Relaxed point defects in Y5ScN6 (C2/m)

Each is one defect in a periodic cell, named by the atoms that it adds and removes. Nearby atoms may have rearranged, and its site needn't be the most stable one. Unless it was free, the lattice is the bulk crystal's, which may come from another functional.

W in place of one Y atom (N30Sc5WY24, charge +3), loosely relaxed in r2SCAN:
60
Lattice="-7.896 0 5.5821 6.912 5.1297 5.5807 -6.912 5.1297 -5.5807" pbc="T T T"
Sc -4.848 4.997 -2.679
N -3.985 3.448 -1.449
N -6.853 5.139 -1.441
N -3.982 6.759 -1.449
Y -2.932 1.713 0.027
Y -5.922 3.423 0.023
Y -8.873 5.118 -0.03
Y -2.893 5.102 0.032
Y -5.902 6.814 -0.029
Y -2.95 8.567 -0.011
N 0.843 2.022 1.138
N 0.83 4.943 1.236
N -2.006 0.022 1.386
N -4.926 1.7 1.426
N -7.879 3.461 1.428
N -2.011 3.461 1.45
N -1.938 6.769 1.402
N -4.895 8.619 1.429
N 1.018 8.623 1.418
N -10.929 5.145 1.46
N -5.027 5.113 1.461
N -7.86 6.762 1.465
Sc -6.92 5.194 2.711
Y -6.904 1.673 2.754
Y -0.994 1.734 2.76
Y -9.815 3.41 2.799
Y -3.909 3.413 2.759
Y 1.948 3.411 2.763
Sc -1.006 5.122 2.76
Y -9.884 6.824 2.788
Y -3.945 6.846 2.776
Y 2.004 6.839 2.803
Y -6.917 8.547 2.78
Y -0.967 8.549 2.777
Sc -3.953 10.221 2.776
N -0.009 3.446 4.147
N 3.009 5.137 4.123
N -0.037 6.758 4.119
N -5.882 0.025 4.181
N -2.998 1.715 4.189
N -2.954 5.113 4.182
N -5.94 6.793 4.18
N -8.915 8.626 4.155
N -2.989 8.61 4.157
N -6.165 3.454 4.349
N -8.749 4.99 4.284
N -8.721 2.028 4.407
W -7.7 3.402 5.456
Y -1.962 3.423 5.544
Y -7.889 0.009 5.572
Y -4.905 1.649 5.581
Y 0.998 5.12 5.555
Y -4.912 5.162 5.56
Y -7.882 6.792 5.566
Y -1.966 6.815 5.559
Y -4.939 8.561 5.578
N -3.905 3.459 7.03
N -1.055 5.148 7.04
N -3.934 6.758 7.016
Sc -3.031 4.997 8.264

W in place of one Y atom (N30Sc5WY24, charge +3), loosely relaxed in HSE06:
60
Lattice="-7.896 0 5.5821 6.912 5.1297 5.5807 -6.912 5.1297 -5.5807" pbc="T T T"
Sc -4.843 4.992 -2.668
N -3.982 6.756 -1.455
N -3.981 3.448 -1.447
N -6.848 5.137 -1.443
Y -2.933 1.715 0.031
Y -5.924 3.425 0.031
Y -8.869 5.115 -0.031
Y -2.887 5.1 0.035
Y -5.901 6.811 -0.031
Y -2.951 8.571 -0.011
N 0.841 2.027 1.131
N 0.828 4.936 1.227
N -2.004 0.026 1.384
N -4.925 1.7 1.431
N -7.88 3.459 1.431
N -1.94 6.77 1.402
N -4.897 8.619 1.425
N 1.021 8.627 1.422
N -2.015 3.462 1.453
N -10.93 5.149 1.463
N -5.028 5.111 1.466
N -7.862 6.759 1.466
Sc -6.923 5.197 2.714
Y -6.905 1.672 2.752
Y -0.997 1.735 2.76
Y -9.81 3.416 2.803
Y -3.898 3.416 2.754
Y 1.944 3.414 2.758
Sc -1.007 5.117 2.757
Y -9.891 6.83 2.785
Y -3.949 6.849 2.778
Y 2.008 6.845 2.809
Y -6.919 8.547 2.781
Y -0.964 8.548 2.777
Sc -3.954 10.222 2.777
N -0.011 3.447 4.143
N 3.011 5.138 4.115
N -0.031 6.757 4.119
N -8.918 8.63 4.149
N -5.885 0.027 4.182
N -2.999 1.712 4.186
N -2.954 5.111 4.18
N -5.94 6.793 4.179
N -2.987 8.61 4.159
N -8.746 4.989 4.284
N -8.717 2.038 4.413
N -6.169 3.452 4.355
W -7.694 3.395 5.455
Y -1.965 3.424 5.545
Y -7.89 0.007 5.571
Y -4.902 1.648 5.58
Y 0.999 5.118 5.553
Y -4.913 5.164 5.559
Y -7.882 6.784 5.566
Y -1.966 6.814 5.558
Y -4.939 8.564 5.581
N -3.911 3.457 7.026
N -1.058 5.15 7.044
N -3.933 6.753 7.017
Sc -3.039 4.989 8.254

W in place of one Y atom (N30Sc5WY24, charge +2, atomic moments summing to 0.7 μB), loosely relaxed in HSE06:
60
Lattice="-7.896 0 5.5821 6.912 5.1297 5.5807 -6.912 5.1297 -5.5807" pbc="T T T"
Sc -4.835 5.001 -2.687
N -3.972 3.442 -1.451
N -6.858 5.138 -1.436
N -3.974 6.75 -1.448
Y -2.93 1.711 0.022
Y -5.922 3.423 0.024
Y -8.861 5.116 -0.033
Y -2.898 5.099 0.032
Y -5.9 6.813 -0.035
Y -2.946 8.574 -0.015
N 0.855 1.997 1.141
N 0.852 4.931 1.222
N -1.99 0.019 1.381
N -4.93 1.691 1.441
N -7.876 3.446 1.419
N -1.939 6.761 1.415
N -4.893 8.601 1.411
N 1.018 8.613 1.427
N -2.02 3.47 1.467
N -10.939 5.143 1.469
N -5.027 5.108 1.46
N -7.862 6.752 1.467
Y -0.99 1.732 2.749
Y 1.935 3.412 2.744
Sc -6.905 5.202 2.711
Y -6.904 1.665 2.752
Y -9.803 3.413 2.806
Y -3.898 3.411 2.757
Sc -1.022 5.119 2.764
Y -9.887 6.837 2.79
Y 2.004 6.843 2.801
Y -3.947 6.855 2.78
Y -6.913 8.544 2.787
Y -0.962 8.545 2.772
Sc -3.955 10.236 2.784
N -0.012 3.446 4.146
N 3.013 5.137 4.131
N -0.02 6.755 4.118
N -8.91 8.606 4.147
N -5.876 0.016 4.168
N -2.999 1.691 4.172
N -2.941 5.106 4.172
N -5.947 6.787 4.173
N -2.991 8.6 4.168
N -6.158 3.455 4.341
N -8.732 4.959 4.297
N -8.729 2.01 4.409
W -7.692 3.418 5.432
Y -1.963 3.419 5.547
Y -7.887 0.017 5.572
Y -4.902 1.646 5.586
Y 1.004 5.116 5.55
Y -4.901 5.161 5.566
Y -7.884 6.792 5.569
Y -1.962 6.819 5.563
Y -4.932 8.562 5.585
N -3.908 3.448 7.027
N -1.064 5.141 7.048
N -3.928 6.746 7.011
Sc -3.029 4.998 8.26
